Relaxed structures: Cu9In4 with Bi on 3 of 16 In sites

The cell and atoms relaxed within their starting symmetry. The learned potential PET-MAD chose the sites of any additives.

The crystal (Bi3Cu36In13), relaxed in r2SCAN:
{"group": "Cm", "cell": {"a": 13.052, "b": 13.03, "c": 9.207, "beta": 91.62}, "sites": [["Bi", "2a", 0.1807, 0, 0.4513], ["Bi", "4b", 0.0125, 0.1405, 0.1463], ["Cu", "2a", 0.0015, 0.5, 0.8526], ["Cu", "2a", 0.0889, 0.5, 0.4066], ["Cu", "2a", 0.1658, 0.5, 0.6819], ["Cu", "2a", 0.1739, 0.5, 0.9774], ["Cu", "2a", 0.1769, 0, 0.115], ["Cu", "2a", 0.3308, 0, 0.6632], ["Cu", "2a", 0.3311, 0.5, 0.1688], ["Cu", "2a", 0.3311, 0, 0.9631], ["Cu", "2a", 0.3989, 0, 0.3983], ["Cu", "2a", 0.4671, 0.5, 0.6452], ["Cu", "2a", 0.4694, 0.5, 0.3722], ["Cu", "2a", 0.4946, 0, 0.1561], ["Cu", "4b", 0.0023, 0.162, 0.8337], ["Cu", "4b", 0.1672, 0.3363, 0.5186], ["Cu", "4b", 0.1694, 0.1989, 0.3528], ["Cu", "4b", 0.1891, 0.1684, 0.6648], ["Cu", "4b", 0.1949, 0.1651, 0.9603], ["Cu", "4b", 0.3175, 0.3203, 0.002], ["Cu", "4b", 0.3229, 0.3505, 0.6793], ["Cu", "4b", 0.3353, 0.177, 0.4991], ["Cu", "4b", 0.345, 0.3248, 0.3312], ["Cu", "4b", 0.4963, 0.1644, 0.0297], ["Cu", "4b", 0.4975, 0.0951, 0.599], ["Cu", "4b", 0.4991, 0.1679, 0.3325], ["In", "2a", 0.1376, 0, 0.8169], ["In", "2a", 0.2905, 0.5, 0.469], ["In", "2a", 0.3625, 0.5, 0.8778], ["In", "4b", 0.0011, 0.1913, 0.5389], ["In", "4b", 0.1335, 0.33, 0.819], ["In", "4b", 0.1689, 0.3689, 0.1947], ["In", "4b", 0.3246, 0.1395, 0.1873], ["In", "4b", 0.3723, 0.1729, 0.8031]]}
